Relaxed point defects in CaTa4O11 (P6322)

Each is one defect in a periodic cell, named by the atoms that it adds and removes. Nearby atoms may have rearranged, and its site needn't be the most stable one. Unless it was free, the lattice is the bulk crystal's, which may come from another functional.

Tc in place of one Ta atom (Ca6O66Ta23Tc, charge -2, atomic moments summing to 1.9 μB), loosely relaxed in r2SCAN:
96
Lattice="9.3324 5.388 0 0 10.7761 0 0 0 12.2868" pbc="T T T"
Ta 1.084 1.903 0.018
Ta 4.227 3.386 0.011
Ta 0.91 5.388 0.002
Ta 6.997 5.392 -0.001
O 2.384 6.689 0.023
O 8.455 6.798 0.016
O 5.437 9.284 0.041
O 7.717 10.776 0.007
Ta 7.341 12.75 0.01
O 3.055 9.044 0.342
O 0.016 3.606 0.443
O 6.199 3.611 0.512
O 1.5 1.987 1.935
O 0.62 5.682 1.925
O 6.83 5.704 1.938
O 4.609 7.415 1.924
O 0.997 8.453 1.902
O 7.225 8.457 1.939
O 7.74 12.788 1.947
O 4.074 3.123 1.955
O 3.871 11.087 1.983
Ca 3.125 9.014 3.011
Ta 3.159 12.505 3.017
Ca 0.029 3.579 3.067
Ca 6.21 3.594 3.057
Ta 0.016 7.19 3.063
Ta 6.217 7.201 3.066
O 2.107 3.048 4.236
O 5.636 5.683 4.23
O 7.817 7.429 4.234
O 1.598 7.453 4.23
O 5.207 8.454 4.228
O 2.513 11.05 4.224
O 8.761 11.063 4.229
O 4.726 12.809 4.233
O 8.327 13.841 4.224
O 0.004 3.59 5.73
O 3.113 8.985 5.744
O 6.226 14.365 5.723
O 0.751 1.311 6.14
Ta 2.013 3.459 6.111
O 3.892 4.06 6.145
O 1.584 5.389 6.142
Ta 5.359 5.39 6.146
O 7.782 5.39 6.144
O 3.886 6.711 6.137
Ta 8.217 7.329 6.146
O 7.001 9.443 6.144
O 0.76 9.452 6.14
Ta 2.227 10.778 6.142
O 4.7 10.777 6.144
Ta 8.464 10.779 6.141
O 6.996 12.102 6.141
Ta 5.105 12.711 6.131
Ta 8.221 14.232 6.137
Ta 2.009 7.327 6.164
Ta 5.106 8.85 6.151
O 3.112 12.567 6.536
O 0.004 7.183 6.554
O 6.225 7.188 6.563
O 2.106 7.73 8.044
O 1.599 3.326 8.052
O 5.636 5.093 8.057
O 8.324 7.714 8.063
O 4.721 8.743 8.051
O 2.503 10.5 8.056
O 8.764 10.485 8.058
O 5.205 13.102 8.057
O 7.821 14.126 8.051
Ta 0.02 3.587 9.216
Ca 0.023 7.193 9.221
Ca 6.213 7.178 9.231
Ta 6.223 14.347 9.222
Ta 3.148 9.036 9.26
Ca 3.129 12.543 9.257
O 6.828 5.073 10.348
O 4.077 7.662 10.329
O 1.482 8.764 10.335
O 3.84 10.471 10.292
O 7.224 13.087 10.34
O 0.995 2.316 10.376
O 4.613 3.361 10.363
O 0.615 5.087 10.367
O 7.742 8.763 10.351
O 6.201 7.175 11.777
O 0.021 7.17 11.854
O 3.064 12.501 11.925
O 2.371 4.057 12.263
O 4.736 5.387 12.285
Ta 4.227 7.384 12.274
Ta 7.342 8.816 12.28
Ta 1.084 8.882 12.256
O 1.223 10.776 12.274
Tc 4.144 10.777 12.272
O 5.449 12.276 12.268
O 8.446 14.745 12.263

Tc in place of one Ta atom (Ca6O66Ta23Tc, charge -4), loosely relaxed in r2SCAN:
96
Lattice="9.3324 5.388 0 0 10.7761 0 0 0 12.2868" pbc="T T T"
Ta 4.23 3.437 0.006
O 2.379 4.045 0.033
O 4.663 5.377 0.009
Ta 7.092 5.393 0.015
O 2.362 6.721 0.003
O 8.544 6.681 0.039
Ta 4.227 7.318 0.015
Ta 1.119 8.841 0.013
O 5.44 9.449 0.009
O 1.536 10.748 0.006
Ta 3.999 10.77 0.016
O 7.739 10.8 0.029
Ta 7.353 12.712 0.007
O 8.552 14.812 0.006
O 3.111 8.975 0.43
O 9.331 8.978 0.422
O 6.222 14.362 0.424
O 1.491 2.007 1.944
O 4.136 3.041 1.931
O 6.796 5.648 1.942
O 0.613 5.669 1.936
O 4.614 7.409 1.922
O 1.003 8.442 1.916
O 7.214 8.45 1.928
O 3.713 11.054 1.921
O 7.726 12.818 1.933
Ta 3.056 1.819 3.073
Ta 6.266 7.201 3.074
Ca 3.107 8.968 3.059
Ca 9.326 8.972 3.075
Ta 9.328 12.505 3.077
Ca 6.215 14.354 3.091
O 2.11 3.079 4.207
O 5.611 5.664 4.228
O 1.6 7.435 4.212
O 7.821 7.398 4.212
O 5.188 8.433 4.214
O 2.532 11.048 4.213
O 8.715 11.06 4.207
O 4.707 12.798 4.228
O 8.322 13.843 4.227
O 0 3.583 5.714
O 3.109 8.973 5.721
O 6.221 14.361 5.719
O 0.782 1.286 6.112
O 3.898 4.058 6.142
O 1.583 5.416 6.114
Ta 5.343 5.382 6.133
O 7.791 5.366 6.142
O 3.878 6.721 6.145
Ta 1.983 7.324 6.139
Ta 5.111 8.829 6.136
O 0.782 9.425 6.142
O 6.956 9.432 6.107
Ta 2.247 10.78 6.137
O 4.662 10.766 6.149
O 6.965 12.1 6.142
Ta 5.109 12.705 6.136
Ta 8.22 14.236 6.132
Ta 1.989 3.464 6.206
Ta 8.231 7.326 6.208
Ta 8.454 10.762 6.206
O 6.216 7.17 6.572
O 3.115 12.567 6.571
O 9.327 12.573 6.572
O 1.628 3.427 8.032
O 8.37 7.638 8.04
O 8.659 10.446 8.032
O 5.637 5.092 8.071
O 2.103 7.702 8.068
O 4.706 8.739 8.063
O 2.506 10.478 8.069
O 5.201 13.097 8.074
O 7.815 14.113 8.066
Ca 3.027 1.831 9.215
Tc 0.002 3.583 9.223
Ca 0.002 7.091 9.219
Ca 6.286 7.211 9.216
Ta 3.11 8.974 9.224
Ta 6.219 14.36 9.21
O 0.936 2.26 10.406
O 4.611 3.35 10.365
O 0.667 5.081 10.401
O 6.812 5.084 10.375
O 4.122 7.711 10.364
O 1.508 8.722 10.362
O 7.661 8.788 10.382
O 3.689 10.481 10.368
O 7.222 13.087 10.365
O 0.005 7.184 11.86
O 6.215 7.178 11.872
O 3.116 12.558 11.87
Ta 1.11 1.928 12.231
Ta 0.889 5.371 12.229
Ta 7.357 8.85 12.222
O 5.45 12.119 12.282

Tc in place of one Ta atom (Ca6O66Ta23Tc, charge -3, atomic moments summing to 1.1 μB), loosely relaxed in r2SCAN:
96
Lattice="9.3324 5.388 0 0 10.7761 0 0 0 12.2868" pbc="T T T"
Ta 4.228 3.446 0.005
O 2.376 4.061 0.028
O 4.664 5.387 0.004
Ta 7.091 5.394 0.009
O 8.542 6.701 0.032
Ta 4.224 7.32 0.009
Ta 1.118 8.845 0.009
O 5.446 9.454 0
Ta 3.994 10.775 0.011
O 7.751 10.802 0.032
Ta 7.348 12.71 0.005
O 8.558 14.827 0.002
O 0.002 3.594 0.389
O 6.222 3.592 0.425
O 3.112 8.982 0.428
O 1.496 2.022 1.931
O 4.135 3.051 1.927
O 0.61 5.672 1.927
O 6.799 5.668 1.933
O 4.628 7.424 1.912
O 1.006 8.443 1.911
O 7.228 8.466 1.926
O 3.707 11.067 1.916
O 7.734 12.828 1.928
Ta 3.062 1.824 3.07
Ca 0.001 3.592 3.07
Ca 6.221 3.591 3.083
Ta 0 7.128 3.073
Ta 6.272 7.213 3.07
Ca 3.112 8.978 3.058
O 2.107 3.083 4.212
O 5.629 5.681 4.229
O 1.6 7.441 4.211
O 7.832 7.413 4.214
O 5.198 8.44 4.213
O 2.534 11.059 4.213
O 8.727 11.061 4.212
O 4.705 12.809 4.229
O 8.325 13.84 4.225
O 0.002 3.589 5.75
O 3.11 8.978 5.717
O 6.222 14.366 5.715
O 0.784 1.302 6.113
O 3.896 4.06 6.144
O 1.585 5.415 6.109
Ta 5.346 5.387 6.132
O 7.79 5.376 6.141
O 3.883 6.725 6.14
Ta 1.989 7.325 6.135
Ta 5.11 8.836 6.135
O 0.777 9.435 6.14
O 6.966 9.436 6.107
Ta 2.241 10.782 6.135
O 4.674 10.772 6.148
O 6.978 12.108 6.141
Ta 5.108 12.709 6.132
Ta 8.219 14.236 6.131
Ta 1.99 3.462 6.201
Ta 8.225 7.329 6.203
Ta 8.456 10.766 6.202
O 6.218 7.178 6.576
O 3.116 12.571 6.568
O 9.331 12.576 6.568
O 1.656 3.44 8.048
O 8.374 7.632 8.05
O 8.65 10.484 8.047
O 5.642 5.098 8.063
O 2.105 7.712 8.06
O 4.708 8.743 8.06
O 2.512 10.483 8.063
O 5.208 13.107 8.064
O 7.816 14.121 8.06
Ca 3.056 1.827 9.214
Tc 0.004 3.59 9.214
Ca 0.003 7.12 9.215
Ca 6.273 7.21 9.216
Ta 3.111 8.981 9.218
Ta 6.222 14.366 9.21
O 0.956 2.242 10.38
O 4.618 3.357 10.366
O 0.689 5.101 10.38
O 6.815 5.091 10.37
O 4.124 7.72 10.366
O 1.516 8.729 10.365
O 7.681 8.82 10.376
O 3.692 10.486 10.367
O 7.225 13.097 10.366
O 0.004 7.19 11.854
O 6.216 7.185 11.854
O 3.115 12.569 11.865
Ta 1.108 1.934 12.227
Ta 0.88 5.378 12.227
Ta 7.35 8.844 12.223
O 2.353 6.729 12.284
O 1.538 10.762 12.284
O 5.45 12.119 12.281

Tc in place of one Ta atom (Ca6O66Ta23Tc, charge -1, atomic moments summing to 2.8 μB), loosely relaxed in r2SCAN:
96
Lattice="9.3324 5.388 0 0 10.7761 0 0 0 12.2868" pbc="T T T"
Ta 4.23 3.447 0
O 2.365 4.066 0.01
O 4.665 5.387 0.005
Ta 7.09 5.388 0.002
O 2.351 6.722 0
O 8.551 6.712 0.011
Ta 4.228 7.32 0.005
Ta 1.115 8.84 0.004
O 5.451 9.451 0.001
O 1.533 10.768 0.002
Ta 3.99 10.775 0.005
O 7.752 10.786 0.013
O 5.45 12.114 0
Ta 7.341 12.706 0.001
O 8.562 14.833 0.002
O 0.004 3.593 0.398
O 3.11 8.981 0.425
O 6.223 14.367 0.426
O 1.511 2.044 1.909
O 4.122 3.055 1.92
O 0.587 5.675 1.91
O 6.811 5.68 1.923
O 4.634 7.43 1.913
O 1.007 8.436 1.913
O 7.237 8.445 1.909
O 3.696 11.073 1.915
O 7.736 12.816 1.92
Ta 3.082 1.811 3.069
Ca 0.001 3.591 3.071
Ta 0 7.151 3.071
Ta 6.252 7.199 3.072
Ca 3.113 8.979 3.065
Ca 6.222 14.367 3.077
O 2.097 3.057 4.232
O 5.639 5.684 4.228
O 1.597 7.425 4.22
O 7.822 7.431 4.231
O 5.212 8.444 4.221
O 2.525 11.067 4.22
O 8.747 11.062 4.232
O 4.7 12.816 4.227
O 8.327 13.827 4.227
O 6.223 3.592 5.717
O 3.112 8.977 5.716
O 9.331 8.979 5.742
O 0.777 1.316 6.13
O 3.887 4.057 6.139
O 1.576 5.4 6.13
Ta 5.343 5.39 6.138
O 7.802 5.382 6.14
O 3.876 6.716 6.141
Ta 1.99 7.326 6.139
Ta 5.109 8.843 6.14
O 0.778 9.437 6.138
O 6.976 9.446 6.129
Ta 2.244 10.779 6.141
O 4.671 10.777 6.139
O 6.979 12.104 6.141
Ta 5.104 12.714 6.135
Ta 8.221 14.236 6.136
Ta 1.99 3.465 6.181
Ta 8.229 7.322 6.182
Ta 8.451 10.77 6.183
O 3.112 1.798 6.573
O 6.223 7.181 6.567
O 9.33 12.571 6.571
O 1.627 3.402 8.061
O 5.642 5.096 8.058
O 2.106 7.718 8.058
O 8.353 7.67 8.06
O 4.708 8.742 8.057
O 2.521 10.479 8.059
O 8.687 10.482 8.061
O 5.211 13.113 8.058
O 7.818 14.123 8.058
Ca 3.082 1.812 9.213
Tc 0.002 3.592 9.214
Ca 0.001 7.151 9.215
Ca 6.252 7.2 9.217
Ta 3.111 8.978 9.218
Ta 6.224 14.367 9.21
O 0.98 2.278 10.368
O 4.628 3.353 10.37
O 0.646 5.095 10.369
O 6.812 5.091 10.371
O 4.121 7.721 10.369
O 1.518 8.731 10.37
O 7.709 8.788 10.367
O 3.691 10.483 10.371
O 7.226 13.103 10.37
O 3.109 1.795 11.861
O 0.004 7.184 11.858
O 6.222 7.187 11.853
Ta 1.103 1.927 12.245
Ta 0.886 5.378 12.248
Ta 7.346 8.846 12.246

Tc in place of one Ta atom (Ca6O66Ta23Tc, charge +2), loosely relaxed in r2SCAN:
96
Lattice="9.3324 5.388 0 0 10.7761 0 0 0 12.2868" pbc="T T T"
Ta 0.856 5.369 0.001
O 2.349 6.646 0.021
Ta 4.15 7.253 0.011
Ta 7.446 8.786 0.012
Ta 1.106 8.902 0.006
O 1.289 10.78 0.016
O 5.536 9.636 0.065
O 3.13 9.04 0.341
O 6.193 14.336 0.406
O 0.029 3.57 0.46
O 3.728 11.057 1.707
O 1.519 1.997 1.914
O 4.132 2.965 1.885
O 0.577 5.679 1.911
O 6.771 5.691 1.91
O 4.602 7.472 1.89
O 1.02 8.434 1.899
O 7.189 8.487 1.92
O 7.725 12.807 1.924
Ta 3.063 1.86 3.121
Ta 6.209 7.19 3.083
Ca 3.094 8.925 3.088
Ca 9.304 8.997 3.087
Ta 9.318 12.568 3.064
Ca 6.229 14.368 3.086
O 2.122 3.101 4.197
O 5.619 5.686 4.228
O 1.61 7.41 4.213
O 7.806 7.422 4.21
O 5.194 8.439 4.226
O 2.582 11.052 4.18
O 8.745 11.082 4.227
O 4.706 12.815 4.221
O 8.352 13.841 4.238
O 0.001 3.586 5.69
O 6.237 3.607 5.73
O 3.126 8.969 5.73
O 0.833 1.355 6.112
O 3.857 4.051 6.126
O 1.548 5.386 6.143
Ta 5.293 5.387 6.136
O 7.892 5.393 6.133
Ta 1.972 7.325 6.108
Ta 8.241 7.305 6.129
Ta 5.128 8.838 6.146
O 6.99 9.45 6.137
Ta 2.309 10.775 6.149
O 4.653 10.774 6.146
Ta 8.458 10.778 6.143
O 6.982 12.084 6.144
Ta 5.129 12.716 6.135
Ta 8.248 14.262 6.146
Ta 1.974 3.448 6.176
O 3.85 6.708 6.157
O 0.832 9.43 6.175
O 6.234 7.166 6.545
O 0.001 7.19 6.587
O 3.13 12.576 6.575
O 5.627 5.094 8.047
O 8.344 7.712 8.041
O 1.608 3.368 8.073
O 2.119 7.671 8.09
O 4.709 8.729 8.067
O 2.582 10.49 8.116
O 8.743 10.471 8.058
O 5.21 13.119 8.054
O 7.817 14.14 8.066
Ca 3.095 1.852 9.189
Ta 6.216 3.598 9.192
Ca 6.224 7.187 9.186
Ta 3.068 8.902 9.169
Ta 9.313 8.977 9.213
Ca 9.306 12.556 9.201
O 0.998 2.33 10.378
O 4.616 3.304 10.375
O 0.571 5.085 10.379
O 6.759 5.111 10.375
O 4.126 7.775 10.406
O 7.716 8.747 10.359
O 1.521 8.772 10.378
O 7.208 13.087 10.363
O 3.748 10.476 10.57
O 0.043 7.197 11.858
O 6.163 7.265 11.918
O 3.111 12.482 11.903
O 5.45 12.106 12.231
Ta 1.112 1.893 12.28
Ta 4.196 3.427 12.267
O 2.348 4.038 12.262
O 4.688 5.362 12.28
Ta 7.018 5.401 12.284
O 8.474 6.791 12.272
Tc 4.204 10.776 12.283
O 7.798 10.779 12.281
Ta 7.438 12.777 12.27
O 8.473 14.767 12.28

Tc in place of one Ta atom (Ca14O154Ta55Tc, atomic moments summing to 1.9 μB), loosely relaxed in r2SCAN:
224
Lattice="-6.2216 0 12.2868 -9.3324 -5.388 -12.2868 -3.1108 -16.1641 0" pbc="T T T"
O -10.949 -19.532 -10.361
O -11.858 -15.874 -10.371
O -11.433 -13.11 -10.372
O -10.941 -8.734 -10.363
Ca -12.46 -17.964 -9.223
Ta -12.443 -14.369 -9.218
Ca -9.334 -12.569 -9.216
Ta -9.344 -8.971 -9.215
O -13.976 -19.516 -8.061
O -10.33 -18.498 -8.08
O -13.033 -15.871 -8.062
O -10.852 -14.124 -8.06
O -9.924 -10.478 -8.057
O -7.746 -8.731 -8.063
O -10.354 -7.718 -8.053
O -6.781 -5.113 -8.095
O -12.446 -17.963 -6.581
O -9.339 -12.572 -6.565
O -6.224 -7.186 -6.571
O -12.449 -7.18 -6.547
Ta -10.454 -18.098 -6.156
O -8.572 -17.496 -6.156
O -8.565 -6.715 -6.152
Ta -7.095 -5.391 -6.161
O -8.565 -4.064 -6.176
Ta -13.563 -19.619 -6.15
Ta -13.328 -16.166 -6.148
O -10.872 -16.167 -6.149
O -8.575 -14.84 -6.143
Ta -10.454 -14.231 -6.145
Ta -13.562 -12.709 -6.143
Ta -7.344 -12.707 -6.143
O -11.681 -12.104 -6.146
Ta -10.216 -10.774 -6.143
O -7.764 -10.774 -6.144
O -11.684 -9.446 -6.137
Ta -7.343 -8.841 -6.148
Ta -10.45 -7.317 -6.135
O -10.87 -5.386 -6.139
O -12.448 -14.37 -5.726
O -9.337 -8.977 -5.719
O -6.227 -3.594 -5.742
O -13.453 -19.226 -4.232
O -10.858 -18.217 -4.242
O -13.028 -16.464 -4.234
O -6.819 -16.46 -4.233
O -10.356 -13.828 -4.228
O -13.964 -12.826 -4.228
O -7.755 -12.823 -4.23
O -9.927 -11.064 -4.228
O -13.442 -8.44 -4.21
O -7.235 -8.436 -4.231
O -10.855 -7.418 -4.22
O -4.631 -7.432 -4.229
O -13.002 -5.661 -4.189
O -6.806 -5.681 -4.244
O -4.137 -3.053 -4.237
Ta -12.448 -17.968 -3.078
Ca -12.452 -14.373 -3.07
Ca -6.243 -14.368 -3.069
Ta -9.349 -12.569 -3.071
Ca -9.338 -8.979 -3.072
Ta -12.455 -7.185 -3.054
Ta -6.223 -7.182 -3.077
Ca -6.228 -3.598 -3.088
Ta -3.129 -1.801 -3.073
Ca -15.568 -19.751 -3.039
O -11.43 -19.218 -1.926
O -14.054 -18.222 -1.923
O -11.873 -16.464 -1.92
O -5.668 -16.459 -1.917
O -14.549 -13.834 -1.912
O -8.354 -13.832 -1.918
O -10.946 -12.808 -1.918
O -4.725 -12.813 -1.918
O -14.965 -11.067 -1.916
O -8.757 -11.066 -1.919
O -11.434 -8.433 -1.917
O -5.217 -8.442 -1.915
O -14.059 -7.402 -1.927
O -7.819 -7.423 -1.923
O -5.641 -5.679 -1.917
O -2.125 -3.062 -1.923
O -4.726 -2.045 -1.919
O -11.833 -5.669 -1.827
O -15.59 -19.823 -0.363
O -12.454 -14.363 -0.419
O -6.272 -14.365 -0.434
O -15.553 -8.97 -0.435
O -9.336 -8.97 -0.419
O -3.105 -8.984 -0.418
O -6.216 -3.6 -0.422
Ta -17.579 -19.655 0.004
Ta -14.461 -18.139 -0.013
O -16.32 -17.501 -0.019
O -10.128 -17.515 0.002
O -14.016 -16.183 0.001
Ta -11.598 -16.167 0.001
O -7.824 -16.167 0.002
Ta -5.389 -16.164 0.002
O -10.119 -14.851 -0.002
O -16.324 -14.846 0.004
O -3.974 -14.784 0.012
Ta -14.446 -14.252 0.003
Ta -8.249 -14.227 0.002
Ta -11.344 -12.686 -0.002
Ta -5.118 -12.732 0.003
O -13.211 -12.08 0.002
O -7 -12.093 0.003
Ta -14.679 -10.764 0.004
O -10.909 -10.754 -0.001
Ta -8.47 -10.771 -0.002
O -4.695 -10.785 0.001
Ta -2.236 -10.79 0
O -13.211 -9.429 0.022
O -7.002 -9.426 0.001
Ta -5.097 -8.859 -0.002
Ta -11.346 -8.803 0.011
Ta -14.462 -7.289 -0.003
Ta -8.172 -7.346 0.004
Ta -1.986 -7.316 0
O -10.097 -6.772 0.039
O -3.869 -6.718 -0.007
O -14.28 -5.388 0.002
Tc -11.388 -5.39 0
O -7.824 -5.39 0.004
Ta -5.323 -5.39 0
O -1.569 -5.378 0.003
O -3.874 -4.062 0.001
O -10.097 -4.007 -0.041
Ta -8.181 -3.433 -0.001
Ta -1.99 -3.433 0.001
Ta -5.118 -1.932 0
O -0.857 -1.38 -0.007
O -12.457 -17.971 0.42
O -15.55 -12.571 0.417
O -9.351 -12.567 0.419
O -3.119 -12.58 0.43
O -6.205 -7.184 0.422
O -12.477 -7.114 0.363
O -3.15 -1.801 0.438
O -11.834 -5.106 1.826
O -14.546 -18.507 1.915
O -11.869 -15.874 1.92
O -5.674 -15.875 1.923
O -14.044 -14.122 1.916
O -7.841 -14.122 1.921
O -11.443 -13.107 1.914
O -5.241 -13.106 1.926
O -14.978 -10.477 1.918
O -8.76 -10.478 1.916
O -10.939 -8.714 1.92
O -4.705 -8.731 1.914
O -14.565 -7.711 1.912
O -8.316 -7.723 1.926
O -5.638 -5.095 1.914
O -7.826 -3.353 1.926
O -5.233 -2.335 1.92
Ca -12.453 -7.188 3.038
Ta -15.566 -19.754 3.053
Ca -12.451 -17.959 3.073
Ta -12.448 -14.365 3.07
Ta -6.245 -14.367 3.076
Ca -9.344 -12.566 3.076
Ta -9.335 -8.977 3.076
Ca -6.22 -7.185 3.082
Ta -6.226 -3.595 3.078
Ca -3.124 -1.795 3.077
O -13.033 -15.869 4.227
O -6.82 -15.869 4.249
O -10.854 -14.122 4.229
O -13.458 -13.109 4.228
O -7.248 -13.111 4.236
O -9.919 -10.479 4.232
O -7.744 -8.736 4.233
O -10.345 -7.716 4.226
O -4.122 -7.723 4.228
O -6.803 -5.098 4.235
O -10.854 -3.362 4.216
O -4.631 -3.343 4.237
O -7.228 -2.332 4.235
O -12.447 -17.961 5.716
O -9.34 -12.573 5.728
O -6.224 -7.185 5.725
Ta -13.329 -16.164 6.14
O -10.872 -16.165 6.144
Ta -10.455 -14.23 6.147
O -11.684 -12.104 6.146
O -5.458 -12.108 6.143
Ta -10.218 -10.776 6.149
O -5.46 -9.452 6.142
O -11.683 -9.449 6.143
Ta -7.341 -8.844 6.149
Ta -10.451 -7.322 6.141
O -8.568 -6.717 6.147
O -10.87 -5.39 6.14
O -8.568 -4.061 6.143
Ta -10.451 -3.455 6.132
Ta -7.099 -16.159 6.163
O -8.571 -14.839 6.162
Ta -7.345 -12.709 6.153
O -7.761 -10.777 6.153
Ta -7.102 -5.389 6.151
O -4.649 -5.386 6.153
Ta -4.232 -3.452 6.152
Ta -7.341 -1.93 6.15
O -5.455 -1.327 6.176
O -12.451 -14.369 6.562
O -6.225 -14.366 6.57
O -9.337 -8.98 6.567
O -6.224 -3.59 6.578
O -10.358 -13.83 8.062
O -7.753 -12.826 8.067
O -9.926 -11.069 8.063
O -7.234 -8.44 8.062
O -6.809 -5.681 8.065
O -7.754 -2.045 8.06
Ta -9.349 -12.578 9.222
Ca -9.334 -8.981 9.218
Ta -6.219 -7.184 9.221
Ca -6.234 -3.59 9.223
O -8.348 -13.841 10.379
O -8.756 -11.073 10.372
O -7.817 -7.428 10.371
